Relaxed structures: LaGaO3/SrSnO3 on KTaO3(001)

Each layer is strained to the substrate's lattice, and an alloy is one ordered cell. In a superlattice, the layers' middles were held while the interfaces relaxed.

A superlattice of the two layers (Ga11La11O72Sn13Sr13), relaxed in r2SCAN:
120
Lattice="5.643 0 0 0 5.643 0 0 0 47.5806" pbc="T T T"
O 4.093 1.241 0.281
O 4.405 4.097 0.283
O 0.4 0.085 1.893
La 5.614 2.653 1.907
O 2.414 2.886 1.931
La 2.827 5.514 1.911
O 4.095 1.275 3.519
O 4.363 4.091 3.516
Ga 2.828 2.827 3.837
Ga 5.637 5.637 3.802
O 1.281 1.551 4.108
O 1.547 4.372 4.107
La 2.792 0.149 5.724
O 3.244 2.747 5.728
La 0.033 2.971 5.723
O 5.225 5.566 5.716
O 1.272 1.555 7.331
O 1.549 4.377 7.331
Ga 0 0 7.627
Ga 2.821 2.821 7.627
O 4.094 1.266 7.924
O 4.371 4.088 7.924
O 0.42 0.077 9.534
La 5.613 2.671 9.534
O 2.402 2.899 9.534
La 2.852 5.492 9.534
O 4.094 1.266 11.144
O 4.371 4.088 11.144
Ga 0 0 11.441
Ga 2.821 2.821 11.441
O 1.272 1.555 11.738
O 1.549 4.377 11.738
La 2.791 0.151 13.348
O 3.241 2.744 13.348
La 0.03 2.972 13.348
O 5.223 5.566 13.348
O 1.264 1.564 14.952
O 1.554 4.384 14.961
Ga 5.641 0.007 15.254
Ga 2.826 2.824 15.254
O 4.085 1.258 15.547
O 4.373 4.088 15.55
O 2.418 2.882 17.15
O 0.413 0.08 17.155
La 5.625 2.692 17.16
La 2.851 5.505 17.174
O 4.14 1.32 18.79
O 4.325 4.122 18.792
Ga 0.007 0.007 19.066
Ga 2.805 2.81 19.063
O 1.268 1.546 19.333
O 1.465 4.294 19.309
Sr 2.796 0.108 20.9
La 0.012 2.967 20.871
O 3.225 2.77 21.011
O 5.288 5.532 21.012
O 1.14 1.667 22.71
O 1.622 4.436 22.731
Sn 2.821 2.806 23.027
Sn 5.634 5.634 23.026
O 3.988 1.164 23.318
O 4.472 3.978 23.303
O 0.361 0.066 25.066
Sr 5.609 2.655 25.078
O 2.461 2.874 25.07
Sr 2.855 5.468 25.082
O 4.012 1.186 26.845
O 4.449 4.011 26.839
Sn 2.819 2.814 27.117
Sn 0.001 5.637 27.116
O 1.188 1.626 27.39
O 1.632 4.447 27.384
Sr 2.793 0.149 29.167
O 3.167 2.756 29.16
Sr 0.028 2.972 29.168
O 5.297 5.575 29.16
O 1.187 1.633 30.942
O 1.635 4.455 30.942
Sn 0 0 31.208
Sn 2.821 2.821 31.208
O 4.008 1.188 31.474
O 4.456 4.01 31.474
O 0.343 0.063 33.255
Sr 5.615 2.669 33.255
O 2.478 2.884 33.255
Sr 2.85 5.491 33.255
O 4.008 1.188 35.036
O 4.456 4.01 35.036
Sn 0 0 35.301
Sn 2.821 2.821 35.301
O 1.187 1.633 35.567
O 1.635 4.455 35.567
Sr 2.793 0.152 37.348
O 3.165 2.759 37.348
Sr 0.028 2.974 37.348
O 5.3 5.58 37.348
O 1.187 1.629 39.122
O 1.632 4.452 39.121
Sn 2.82 2.82 39.39
Sn 0 5.641 39.4
O 4.006 1.186 39.657
O 4.455 4.006 39.657
O 0.344 0.061 41.446
Sr 5.61 2.664 41.441
O 2.468 2.883 41.428
Sr 2.847 5.488 41.438
O 4.005 1.186 43.205
O 4.449 4.01 43.208
Sn 2.819 2.817 43.461
Sn 5.635 5.642 43.508
O 1.187 1.632 43.754
O 1.631 4.446 43.754
Sr 2.788 0.135 45.53
O 3.19 2.754 45.495
Sr 0.039 2.982 45.535
O 5.289 5.574 45.55
O 1.2 1.586 47.309
O 1.581 4.447 47.313
Ga 0.015 0.001 47.475
Sn 2.812 2.826 47.482
